Relaxed structures: amorphous SiO2/HfO2 with an oxide layer of 75% Mo and 25% Lu

Each slab has the added oxide between SiO2 below and HfO2 above. Learned potentials melted, quenched and relaxed it. DFT then relaxed only its middle, for up to 12 steps.

A slab (Hf24Lu2Mo6O117Si24), relaxed in r2SCAN:
173
Lattice="10.5 0 0 0 10.5 0 0 0 30" pbc="T T F"
O 7.251 0.693 5.108
O 0.292 7.362 5.139
O 4.544 0.043 5.192
O 9.718 9.804 5.224
O 3.735 7.748 5.333
O 1.915 9.595 5.264
O 5.562 2.706 5.582
O 0.119 4.393 5.557
Si 5.759 1.071 5.745
Si 0.486 8.895 5.709
Si 3.477 9.357 5.714
Si 8.717 0.44 5.84
O 9.642 1.796 5.839
O 4.323 5.068 5.839
Si 0.344 5.976 6.036
Si 3.5 6.407 6.295
Si 5.507 4.121 6.454
O 1.92 6.02 6.513
Si 10.071 3.192 6.551
O 6.832 5.11 6.586
O 9.479 6.137 6.965
O 5.866 0.78 7.342
O 8.721 3.647 7.316
O 0.529 8.757 7.343
O 3.595 9.379 7.343
O 8.28 10.356 7.312
Si 8.234 5.179 7.453
O 4.152 6.838 7.722
O 6.113 8.684 7.728
O 0.654 3.058 7.767
O 5.189 3.599 7.962
Si 6.819 10.139 7.995
Si 4.563 8.34 8.147
O 0.574 0.648 8.339
Si 0.458 9.596 8.715
Si 1.083 2.015 8.9
O 7.83 5.764 8.893
O 2.665 1.945 9.16
Si 4.824 3.89 9.524
O 9.622 9.23 9.521
O 6.895 10.283 9.601
O 4.474 8.394 9.738
O 1.619 9.364 9.872
O 3.329 4.471 10.027
O 4.995 2.404 10.153
O 9.287 4.161 10.18
O 0.336 2.122 10.317
Si 8.658 5.636 10.272
O 5.808 4.832 10.376
O 9.748 6.795 10.395
Si 3.581 1.727 10.484
O 3.8 0.205 10.786
Si 9.549 8.323 10.868
Si 4.317 9.217 11.101
Si 10.238 3.33 11.172
Si 7.123 9.958 11.181
O 8.11 8.704 11.447
Si 2.568 4.144 11.452
O 0.974 4.322 11.496
Si 1.642 9.292 11.523
O 7.796 5.717 11.635
O 2.94 2.572 11.742
O 7.684 0.823 11.815
Si 6.505 4.785 11.836
O 5.726 9.416 11.842
O 0.253 8.585 11.915
O 3.063 8.56 11.912
O 6.844 3.28 12.268
O 1.656 0.169 12.424
O 9.428 2.755 12.428
Si 7.94 2.142 12.721
O 3.006 5.088 12.698
O 5.589 5.479 12.975
Mo 2.365 0.604 14.123
O 4.083 1.111 14.144
Mo 4.146 5.349 14.134
O 7.699 1.846 14.247
O 0.859 6.509 14.249
O 8.276 9.286 14.386
O 4.126 6.879 14.797
O 1.389 1.84 14.934
O 4.806 3.99 15.12
O 2.266 9.73 15.077
Lu 5.828 1.917 15.177
O 7.565 4.508 15.586
O 2.591 4.863 15.61
Mo 0.99 5.926 15.809
Mo 8.291 10.035 15.902
O 9.8 0.579 16.035
O 0.094 4.057 16.096
O 6.696 0.323 16.23
O 9.64 6.229 16.442
O 5.759 8.226 16.561
Hf 0.371 2.089 16.821
Mo 8.775 4.565 16.759
O 1.744 7.166 16.785
O 5.254 2.551 17.125
O 8.527 8.786 17.118
Hf 3.821 4.032 17.185
O 8.861 2.732 17.306
O 2.314 2.618 17.358
O 5.273 5.605 17.359
Mo 5.443 7.298 17.921
O 8.145 5.148 18.352
O 3.022 5.403 18.555
O 0.476 0.839 18.655
Lu 9.169 7.382 18.665
O 3.931 8.042 18.724
O 0.456 8.586 18.665
O 3.789 0.625 18.942
O 7.356 0.656 18.918
Hf 5.582 1.724 18.95
O 0.349 5.976 18.876
O 6.926 7.343 18.913
O 0.245 3.182 18.984
Hf 1.949 7.274 18.994
O 4.104 3.213 19.299
Hf 2.154 2.087 19.383
Hf 8.842 2.212 19.413
O 6.93 3.149 19.57
Hf 0.34 9.916 20.205
O 9 8.883 20.269
Hf 0.272 4.707 20.404
Hf 3.636 4.836 20.427
Hf 7.402 4.965 20.397
Hf 3.877 9.783 20.449
O 2.11 8.775 20.475
Hf 7.287 9.868 20.493
O 5.613 8.857 20.6
O 2.023 3.575 20.749
O 9.025 3.652 20.775
O 5.506 5.649 20.754
O 9.012 6.15 20.812
O 2.067 6.152 20.846
O 1.992 0.77 20.889
O 5.534 0.902 20.887
O 9.145 0.855 20.856
O 0.297 4.93 22.524
O 3.796 4.928 22.522
O 7.294 4.931 22.525
O 0.298 10.181 22.521
O 3.795 10.177 22.523
O 7.294 10.18 22.52
O 0.297 2.207 22.717
O 3.796 2.204 22.717
O 7.295 2.206 22.716
O 0.295 7.456 22.715
O 3.796 7.453 22.717
O 7.295 7.455 22.716
Hf 2.045 1.09 23.008
Hf 5.545 1.09 23.007
Hf 9.046 1.093 23.004
Hf 2.044 6.339 23.005
Hf 5.544 6.339 23.008
Hf 9.045 6.341 23.008
Hf 0.297 3.676 24.108
Hf 3.796 3.675 24.106
Hf 7.296 3.675 24.108
Hf 0.297 8.926 24.104
Hf 3.796 8.923 24.106
Hf 7.296 8.926 24.104
O 2.046 2.526 24.535
O 5.546 2.526 24.533
O 9.046 2.527 24.532
O 2.046 4.967 24.479
O 5.543 4.966 24.48
O 9.045 4.969 24.481
O 2.045 7.775 24.53
O 5.546 7.776 24.533
O 9.046 7.779 24.532
O 2.045 10.216 24.48
O 5.546 10.217 24.479
O 9.045 10.219 24.474

A slab (Hf24Lu2Mo6O117Si24), relaxed in r2SCAN:
173
Lattice="10.5 0 0 0 10.5 0 0 0 30" pbc="T T F"
O 6.674 5.241 5.042
O 9.338 4.465 5.182
O 5.724 2.921 5.286
O 8.583 6.984 5.271
O 5.652 0.36 5.415
O 3.814 4.537 5.497
O 0.122 8.522 5.513
O 7.84 9.416 5.51
O 0.932 2.723 5.558
Si 5.435 4.437 5.74
Si 8.158 5.497 5.671
O 5.369 8.294 5.662
O 1.144 0.239 5.756
O 3.397 1.702 5.849
O 3.029 6.829 5.878
Si 9.041 8.372 5.927
Si 5.002 1.686 6.032
Si 0.051 3.935 6.136
Si 6.322 9.556 6.075
Si 1.845 1.586 6.259
O 1.177 5.092 6.358
O 2.973 9.179 6.403
Si 1.333 9.261 6.36
Si 2.759 5.348 6.459
Si 4.019 7.942 6.494
O 5.596 4.886 7.303
O 8.157 5.403 7.299
O 9.838 3.473 7.531
O 8.956 8.503 7.549
O 5.412 1.902 7.577
O 6.14 9.698 7.693
O 1.737 1.59 7.878
O 4.577 7.365 7.93
O 0.969 8.95 7.917
O 3.217 5.222 8.042
Si 8.679 4.283 8.349
Si 4.744 5.787 8.356
O 9.903 0.354 8.611
Si 9.995 9.21 8.562
O 7.448 3.324 8.807
Si 6.158 2.339 8.935
Si 0.747 1.173 9.084
Si 5.999 10.013 9.271
O 6.729 0.95 9.569
O 9.379 5.055 9.584
O 4.932 2.972 9.8
O 5.502 5.694 9.771
O 0.462 2.52 9.922
O 9.753 8.539 9.976
O 4.515 10.224 9.986
O 1.473 0.146 10.135
O 6.688 8.792 10.074
Si 9.31 5.189 11.199
Si 4.253 3.086 11.28
O 2.616 3.344 11.316
Si 6.116 5.475 11.285
Si 1.004 2.936 11.4
O 7.681 4.964 11.451
Si 4.383 0.015 11.604
Si 9.648 8.293 11.559
O 9.788 6.666 11.736
Si 6.623 8.489 11.682
Si 1.361 10.489 11.747
O 10.4 4.094 11.823
O 4.553 1.613 11.944
O 5.106 4.341 11.936
O 6.095 6.97 11.932
O 8.183 8.703 12.149
O 0.315 9.295 12.18
O 2.898 10.102 12.219
O 0.914 1.506 12.265
O 5.552 9.586 12.283
O 1.389 3.408 14.348
O 7.922 4.597 14.401
O 7.293 0.423 14.528
O 6.917 8.069 14.58
O 4.443 0.445 14.797
O 1.678 0.537 14.809
O 9.484 2.054 14.854
Lu 7.269 2.553 14.858
O 5.248 3.502 14.86
O 3.858 8.229 15
Mo 0.718 2.103 15.186
O 1.305 8.555 15.236
Mo 3.185 9.905 15.226
O 9.755 6.786 15.498
Mo 7.435 9.419 15.473
Mo 8.53 5.474 15.825
O 9.12 9.159 16.034
O 4.339 5.667 16.349
Mo 4.937 3.965 16.541
Mo 0.273 8.084 16.552
O 9.399 4.307 16.682
O 6.672 3.019 16.802
O 7.194 6.078 16.85
O 0.981 2.383 16.919
Hf 3.657 7.485 16.947
O 6.432 9.572 16.946
O 3.625 2.96 17.04
O 1.741 6.783 17.019
O 3.257 9.691 16.985
O 0.622 9.6 17.472
O 10.281 7.333 18.371
O 5.058 7.542 18.39
O 5.477 4.512 18.507
Hf 1.923 2.862 18.718
O 8.244 0.863 18.756
O 5.656 1.036 18.803
O 3.002 1.071 18.815
O 2.872 4.723 18.791
O 7.749 8.025 18.898
O 2.604 8.064 18.941
Lu 6.955 2.759 18.967
O 8.044 4.666 18.95
Hf 6.744 6.237 18.973
Hf 6.826 9.899 18.969
Hf 1.7 10.06 19.143
O 0.456 4.257 19.228
Hf 1.443 6.18 19.165
O 0.623 1.425 19.507
Hf 9.311 7.96 20.249
Hf 4.349 1.076 20.325
Hf 4.253 4.516 20.318
Hf 4.151 7.949 20.322
O 0.083 9.56 20.261
Hf 9.425 0.863 20.352
Hf 9.371 4.659 20.384
O 5.356 9.602 20.354
O 5.385 6.245 20.535
O 5.434 2.855 20.577
O 8.502 2.741 20.739
O 2.862 2.839 20.691
O 0.087 6.374 20.658
O 2.814 6.275 20.799
O 8.049 6.312 20.803
O 2.88 9.819 20.813
O 8.086 9.762 20.794
O 4.029 1.016 22.456
O 9.28 1.025 22.46
O 4.023 4.519 22.451
O 9.274 4.533 22.457
O 4.03 8.015 22.459
O 9.282 8.039 22.468
O 1.494 4.522 22.644
O 1.499 1.023 22.653
O 6.75 1.023 22.656
O 6.746 4.529 22.651
O 1.5 8.025 22.656
O 6.752 8.027 22.663
Hf 2.61 2.773 22.933
Hf 7.859 2.778 22.937
Hf 2.614 6.272 22.934
Hf 7.864 6.277 22.947
Hf 2.615 9.773 22.939
Hf 7.868 9.778 22.951
Hf 0.026 1.026 24.045
Hf 5.276 1.021 24.044
Hf 0.026 4.526 24.041
Hf 5.272 4.522 24.039
Hf 5.277 8.02 24.047
Hf 0.032 8.027 24.051
O 3.975 2.773 24.41
O 9.226 2.785 24.411
O 3.979 6.265 24.413
O 9.233 6.282 24.421
O 3.98 9.769 24.417
O 9.232 9.786 24.431
O 1.169 2.777 24.463
O 6.417 2.774 24.462
O 1.176 6.272 24.462
O 6.422 6.27 24.472
O 1.175 9.778 24.468
O 6.421 9.774 24.474

A slab (Hf24Lu2Mo6O117Si24), relaxed in r2SCAN:
173
Lattice="10.5 0 0 0 10.5 0 0 0 30" pbc="T T F"
O 9.456 5.36 5.103
O 6.75 5.894 5.125
O 4.896 7.964 5.099
O 4.37 0.25 5.4
O 0.571 7.324 5.399
O 1.628 4.806 5.486
O 2.514 9.02 5.501
O 4.18 5.397 5.557
Si 5.356 6.507 5.718
O 3.513 2.834 5.844
Si 0.357 5.767 5.838
Si 4.083 9.208 5.823
O 6.089 2.103 5.866
Si 8.049 5.33 5.93
O 0.042 10.028 5.853
Si 1.043 8.726 6.06
Si 4.574 1.642 6.217
Si 3.06 4.377 6.158
O 7.927 3.803 6.438
O 8.487 1.21 6.635
Si 7.349 2.369 6.847
Si 9.803 0.37 7.057
O 8.207 6.273 7.25
O 5.62 6.753 7.301
O 4.476 9.098 7.404
O 0.142 5.611 7.459
O 1.114 8.47 7.652
O 4.504 1.344 7.822
O 0.369 1.413 7.762
O 2.906 4.525 7.781
Si 4.758 7.742 8.238
O 9.441 9.755 8.186
O 6.78 2.412 8.383
Si 9.351 6.058 8.364
O 3.315 7.041 8.405
Si 0.017 8.71 8.81
Si 2.885 5.606 8.983
Si 5.455 1.724 9.056
O 9.6 7.437 9.11
Si 0.492 1.742 9.331
O 0.87 3.256 9.643
O 9.384 4.979 9.605
O 5.551 7.932 9.617
O 1.449 5.753 9.716
O 5.97 0.428 9.865
O 9.502 1.401 9.918
O 1.613 0.853 10.114
O 4.592 2.581 10.126
O 3.962 5.223 10.112
Si 0.37 4.663 10.225
O 0.65 9.022 10.265
Si 6.039 7.839 11.171
Si 1.183 10.222 11.202
Si 9.096 1.066 11.438
O 7.589 7.549 11.414
Si 6.186 0.215 11.455
O 7.8 0.173 11.702
Si 4.158 5.507 11.694
Si 4.417 2.599 11.753
O 0.464 4.656 11.857
O 5.193 6.695 11.941
O 5.631 9.269 11.856
O 10.435 0.375 12.076
O 8.739 2.528 12.067
O 2.326 9.718 12.226
O 5.467 1.438 12.261
O 4.774 4.107 12.26
O 2.738 6.015 12.299
O 2.927 2.338 12.351
Si 1.289 5.649 12.927
Lu 8.605 7.17 13.158
O 0.299 6.85 13.3
O 8.558 5.063 13.513
Mo 8.711 3.334 13.721
Si 2.581 9.827 13.847
Hf 1.738 2.495 13.942
O 1.718 4.638 14.156
O 9.434 8.957 14.275
O 4.144 9.911 14.279
O 1.753 0.592 14.374
O 10.254 2.699 14.416
O 7.415 2.791 14.609
O 1.94 8.531 14.628
O 7.055 7.209 14.676
O 4.512 5.139 14.85
Mo 0.206 8.384 15.314
O 5.27 1.687 15.484
O 2.768 2.897 15.565
Mo 5.025 0.077 15.829
Mo 3.183 4.685 15.769
O 6.643 9.733 15.796
O 10.107 6.879 16.026
O 2.268 6.213 16.209
Mo 6.431 7.115 16.33
O 4.702 7.646 16.645
O 8.402 1.294 16.652
O 0.206 9.46 16.717
O 9.311 4.04 16.769
O 6.591 5.513 16.849
O 3.511 0 16.878
O 3.822 4.541 17.49
O 7.519 7.99 17.5
Mo 9.285 2.497 17.615
Hf 7.594 10.042 17.728
O 5.788 0.226 17.901
Hf 3.134 6.988 17.903
Lu 10.007 5.861 17.993
O 0.549 2.556 18.163
O 2.342 8.676 18.51
O 9.401 0.475 18.721
O 9.89 7.865 18.68
Hf 3.838 0.157 18.849
O 1.525 6.006 18.794
Hf 0.514 9.564 18.936
O 8.338 2.951 19.034
O 4.217 2.097 19.22
O 4.554 6.303 19.191
Hf 4.495 4.015 19.404
O 1.883 0.594 19.528
O 8.558 5.712 19.609
O 7.616 9.465 19.762
O 4.625 9.256 20.001
Hf 1.22 2.498 20.077
O 6.212 4.274 20.352
Hf 8.757 7.691 20.383
O 2.731 3.934 20.456
O 0.073 4.159 20.465
Hf 8.652 0.473 20.737
Hf 4.981 7.532 20.72
O 10.058 9.379 20.719
Hf 8.082 4.062 20.77
Hf 1.467 5.651 20.8
O 10.289 1.662 21.189
O 7.352 1.925 21.199
O 6.895 7.186 21.231
O 10.401 6.825 21.27
O 3.163 6.865 21.282
O 1.59 0.289 22.874
O 5.1 0.289 22.875
O 8.591 0.288 22.878
O 1.59 5.54 22.874
O 5.097 5.54 22.876
O 8.59 5.537 22.878
O 1.589 2.813 23.067
O 5.092 2.814 23.069
O 8.589 2.812 23.075
O 1.591 8.064 23.066
O 5.094 8.064 23.07
O 8.592 8.063 23.072
Hf 3.341 1.7 23.358
Hf 6.84 1.697 23.363
Hf 10.339 1.698 23.361
Hf 6.843 6.947 23.362
Hf 10.341 6.949 23.36
Hf 3.342 6.95 23.358
Hf 1.591 4.284 24.456
Hf 5.092 4.284 24.458
Hf 8.59 4.283 24.461
Hf 1.593 9.534 24.457
Hf 5.095 9.534 24.459
Hf 8.593 9.533 24.461
O 3.343 0.327 24.827
O 6.842 0.324 24.837
O 10.341 0.326 24.833
O 3.34 5.576 24.828
O 6.841 5.574 24.835
O 10.339 5.576 24.832
O 3.339 3.136 24.882
O 6.838 3.133 24.889
O 10.342 3.135 24.886
O 3.342 8.386 24.883
O 6.843 8.383 24.888
O 10.344 8.385 24.884

A slab (Hf24Lu2Mo6O117Si24), relaxed in r2SCAN:
173
Lattice="10.5 0 0 0 10.5 0 0 0 30" pbc="T T F"
O 3.771 7.743 5.054
O 9.585 5.311 5.158
O 9.933 0.17 5.332
O 9.465 2.635 5.281
O 1.26 6.575 5.331
O 5.697 9.625 5.335
O 1.648 9.165 5.432
O 7.476 1.032 5.695
O 9.752 8.157 5.711
O 6.062 6.858 5.825
Si 2.315 7.725 5.75
Si 5.131 8.196 5.841
Si 10.224 6.617 5.896
Si 9.016 1.282 6.049
O 4.958 1.707 6.032
Si 0.182 9.459 6.048
Si 9.757 3.975 6.086
Si 6.038 0.501 6.158
O 5.662 4.224 6.4
O 0.708 3.971 6.803
Si 4.71 3.021 6.97
O 3.136 3.356 6.997
Si 5.891 5.716 7
O 8.655 4.036 7.274
O 2.402 7.455 7.361
O 4.741 8.423 7.412
O 9.818 6.382 7.467
O 0.458 9.829 7.624
O 6.136 0.165 7.717
O 9.345 1.273 7.669
Si 1.774 3.389 7.868
O 4.539 5.926 7.891
O 7.151 5.95 7.988
Si 8.667 5.42 8.108
Si 3.788 7.325 8.168
O 1.317 1.88 8.299
Si 0.189 0.711 8.458
O 5.104 2.772 8.514
O 1.842 4.262 9.226
Si 6.08 10.46 9.305
O 4.49 10.322 9.631
O 9.018 5.395 9.689
O 3.577 7.812 9.69
Si 5.762 2.656 9.944
O 0.114 0.375 10.026
O 6.667 1.31 9.988
O 6.807 9.167 10.023
O 6.555 4.05 10.061
Si 3.753 9.206 10.513
Si 1.503 4.595 10.78
O 6.467 6.675 10.752
O 1.426 6.218 10.889
O 4.627 2.541 11.065
O 2.407 9.848 11.072
O 0.178 8.558 11.211
Si 0.809 10.04 11.227
O 0.019 4.063 11.271
Si 6.457 5.127 11.263
Si 9.261 5.1 11.261
Si 6.384 8.195 11.271
O 4.841 8.776 11.693
O 2.599 4.008 11.777
Si 0.604 7.167 11.921
O 7.866 4.768 12.015
O 5.076 4.931 12.042
Si 4.118 3.6 12.194
O 9.677 6.403 12.178
O 8.157 0.217 12.561
O 0.484 0.282 12.646
O 6.967 8.277 12.773
O 1.395 7.409 13.272
O 4.272 3.008 13.62
Mo 9.413 10.498 13.661
Hf 5.311 9.232 13.934
O 4.082 0.132 14.007
O 3.899 7.819 14.143
O 9.35 8.827 14.175
Lu 7.931 7.125 14.495
O 6.757 5.412 14.563
O 1.548 5.383 14.846
O 6.487 0.478 14.862
Mo 2.39 7.28 14.947
O 9.016 1.006 15.088
Lu 4.196 1.821 15.266
O 2.109 2.565 15.357
O 6.318 8.22 15.433
O 1.604 8.558 15.697
Si 6.254 4.603 15.837
Mo 1.383 4.016 16.001
O 4.755 4.015 16.089
O 7.386 3.469 16.225
O 10.166 3.655 16.264
Mo 7.345 0.874 16.383
O 3.22 6.565 16.388
O 8.452 7.02 16.745
O 3.597 0.208 16.801
O 6.169 5.691 17.112
O 7.431 9.811 17.093
O 5.873 1.537 17.225
O 0.137 6.042 17.373
Hf 6.659 7.716 17.414
O 1.059 0.604 17.529
O 2.27 4.345 17.477
O 8.74 1.587 17.565
Hf 8.683 3.687 17.745
Hf 4.18 5.401 17.753
Mo 2.679 0.12 18.272
Mo 9.635 6.844 18.497
O 4.945 7.343 18.455
O 10.486 8.39 18.798
O 4.55 3.735 18.894
O 3.025 8.995 18.892
Hf 10.224 1.118 18.95
O 10.373 3.12 19.028
O 8.376 5.293 19.014
O 7.285 3.069 19.142
O 7.789 7.975 19.067
O 3.627 1.276 19.244
Hf 5.622 1.891 19.294
O 3.224 5.889 19.705
O 6.393 0.204 19.803
O 1.252 0.292 20.008
O 0.027 6.08 20.03
Hf 3.984 7.716 20.229
O 9.166 10.487 20.173
Hf 7.478 9.261 20.639
Hf 0.34 4.255 20.688
Hf 4.006 4.347 20.73
Hf 7.263 4.412 20.683
Hf 0.415 9.127 20.748
O 5.663 5.573 20.803
O 5.66 2.965 21.142
O 2.146 3.468 21.11
O 2.15 8.151 21.189
O 5.663 8.334 21.153
O 9.097 3.478 21.259
O 9.175 8.217 21.3
O 0.399 4.307 22.841
O 3.905 4.306 22.835
O 7.403 4.308 22.838
O 0.404 9.558 22.851
O 3.906 9.559 22.851
O 7.407 9.561 22.852
O 0.403 1.78 23.038
O 3.904 1.779 23.037
O 7.404 1.78 23.045
O 0.405 7.032 23.039
O 3.905 7.033 23.034
O 7.404 7.035 23.039
Hf 2.154 2.897 23.321
Hf 5.654 2.895 23.323
Hf 9.153 2.898 23.327
Hf 2.155 8.149 23.332
Hf 5.654 8.15 23.331
Hf 9.155 8.151 23.333
Hf 0.404 0.314 24.434
Hf 3.903 0.314 24.434
Hf 7.404 0.312 24.438
Hf 0.404 5.561 24.425
Hf 3.904 5.559 24.419
Hf 7.402 5.559 24.423
O 2.155 4.268 24.79
O 5.653 4.266 24.792
O 9.15 4.268 24.798
O 2.154 9.52 24.805
O 5.655 9.518 24.807
O 9.157 9.52 24.808
O 2.154 1.464 24.855
O 5.651 1.461 24.859
O 9.155 1.463 24.859
O 2.156 6.708 24.852
O 5.652 6.707 24.852
O 9.154 6.708 24.853

A slab (Hf24Lu2Mo6O117Si24), relaxed in r2SCAN:
173
Lattice="10.5 0 0 0 10.5 0 0 0 30" pbc="T T F"
O 0.125 0.099 5.066
O 0.422 7.996 5.123
O 2.744 9.601 5.272
O 8.546 9.056 5.369
O 8.246 1.367 5.49
Si 1.164 9.407 5.531
O 8.871 6.288 5.633
O 7.656 3.997 5.674
Si 9.131 0.048 5.772
Si 9.46 7.758 5.853
O 4.395 0.877 6.222
O 6.388 6.367 6.209
O 4.925 8.612 6.287
Si 7.702 5.45 6.409
Si 7.792 2.586 6.48
Si 3.871 9.848 6.457
O 3.899 6.18 6.93
O 3.931 3.467 7.034
Si 5.206 7.167 6.97
O 6.352 2.299 7.133
O 1.158 9.436 7.143
Si 4.771 2.083 7.265
O 9.299 10.493 7.402
O 9.624 7.905 7.489
O 8.867 2.793 7.691
Si 3.706 4.853 7.865
Si 10.282 9.322 7.949
O 7.91 5.144 8.014
O 3.472 9.816 8.045
O 5.641 7.363 8.535
O 2.251 5.004 8.564
O 4.45 1.598 8.779
Si 8.786 3.986 8.802
O 4.96 4.869 8.944
O 10.259 4.504 9.132
Si 3.288 0.522 9.153
O 1.73 1.158 9.22
O 0.293 9.329 9.515
Si 1.102 5.249 9.694
Si 5.245 6.278 9.693
O 0.717 6.834 9.685
O 9.449 0.866 9.915
O 8.162 3.331 10.159
Si 0.543 0.976 10.343
O 3.799 6.575 10.375
Si 0.727 8.141 10.596
O 3.602 0.117 10.677
Si 8.945 2.106 10.863
O 6.321 6.374 10.915
O 0.036 2.421 11.213
O 1.48 4.833 11.178
O 2.171 8.294 11.328
O 1.183 0.208 11.618
Si 3.524 7.518 11.649
O 4.895 8.441 11.744
O 10.17 8.222 11.776
Si 2.734 0.654 11.954
Si 6.267 7.584 12.017
O 7.613 8.43 11.956
O 8.058 1.502 12.054
O 2.815 2.202 12.23
Lu 1.252 3.52 12.761
Si 8.969 8.094 12.811
O 3.549 6.727 13.099
O 5.997 0.331 13.212
Si 7.017 1.6 13.247
O 8.903 6.522 13.231
O 3.303 10.306 13.231
O 6.377 3.048 13.496
O 9.744 3.995 13.578
O 6.049 7.121 13.576
O 9.034 9.036 14.087
Si 9.145 5.297 14.223
Si 4.591 7.111 14.302
O 1.953 4.907 14.414
Mo 4.689 10.228 14.424
O 1.065 1.587 14.486
O 1.372 7.599 14.635
O 7.7 1.516 14.763
O 3.988 8.532 14.946
O 7.686 4.99 14.968
Mo 6.979 3.381 15.351
O 4.4 1.006 15.458
Mo 1.306 6.138 15.46
O 9.997 5.805 15.563
O 6.117 9.401 15.556
Lu 8.187 10.081 15.591
O 4.808 6.369 15.712
O 5.395 3.742 15.864
Mo 0.853 1.33 16.178
O 9.875 0.401 16.459
O 2.145 0.235 16.839
O 0.615 2.989 16.822
O 7.703 2.999 16.934
O 3.065 3.599 16.936
O 2.322 6.316 16.974
Hf 4.311 5.034 17.202
Hf 5.493 8.366 17.277
O 6.995 6.933 17.502
O 7.32 9.852 17.667
O 4.364 7.031 18.369
Hf 1.896 3.24 18.499
O 5.781 4.407 18.488
O 4.303 9.514 18.473
O 0.837 1.38 18.696
O 0.805 5.087 18.726
O 9.103 7.959 18.826
O 6.187 1.429 18.866
O 8.498 5.073 18.935
O 1.485 8.467 18.938
Hf 2.275 10.405 18.932
O 3.317 1.692 19.016
O 8.582 1.402 19.076
Hf 7.396 3.199 19.087
O 3.298 4.81 19.097
Hf 2.207 6.58 19.105
Mo 7.728 6.763 19.145
O 6.588 8.521 19.425
Mo 7.298 10.466 19.37
O 6.351 6.337 20.321
Hf 4.748 8.518 20.328
Hf 10.201 1.512 20.373
Hf 4.723 1.597 20.411
Hf 4.852 4.843 20.4
Hf 10.14 4.941 20.392
Hf 10.362 8.415 20.416
O 0.786 3.226 20.456
O 0.759 10.258 20.573
O 6.107 3.203 20.661
O 0.866 6.663 20.689
O 8.655 10.055 20.691
O 6.027 10.367 20.733
O 8.769 3.282 20.769
O 3.599 6.821 20.806
O 3.494 10.157 20.793
O 8.836 6.753 20.9
O 3.625 3.244 20.98
O 4.683 1.475 22.506
O 9.936 1.476 22.518
O 4.684 4.982 22.511
O 9.935 4.979 22.519
O 4.683 8.475 22.508
O 9.936 8.473 22.518
O 2.157 1.475 22.704
O 7.408 1.476 22.708
O 2.154 4.979 22.698
O 7.409 4.977 22.708
O 2.153 8.472 22.704
O 7.407 8.476 22.71
Hf 3.273 3.228 22.986
Hf 8.526 3.226 22.998
Hf 3.274 6.726 22.991
Hf 8.526 6.728 23.002
Hf 3.271 10.224 22.988
Hf 8.524 10.226 23
Hf 0.691 1.474 24.099
Hf 5.934 1.475 24.092
Hf 0.692 4.975 24.099
Hf 5.938 4.976 24.096
Hf 0.689 8.473 24.102
Hf 5.933 8.476 24.096
O 1.838 3.228 24.515
O 4.641 3.227 24.46
O 7.082 3.226 24.52
O 9.895 3.226 24.473
O 1.838 6.721 24.522
O 4.639 6.735 24.469
O 7.081 6.724 24.524
O 9.893 6.732 24.478
O 1.839 10.223 24.521
O 4.64 10.227 24.461
O 7.082 10.226 24.524
O 9.896 10.227 24.471
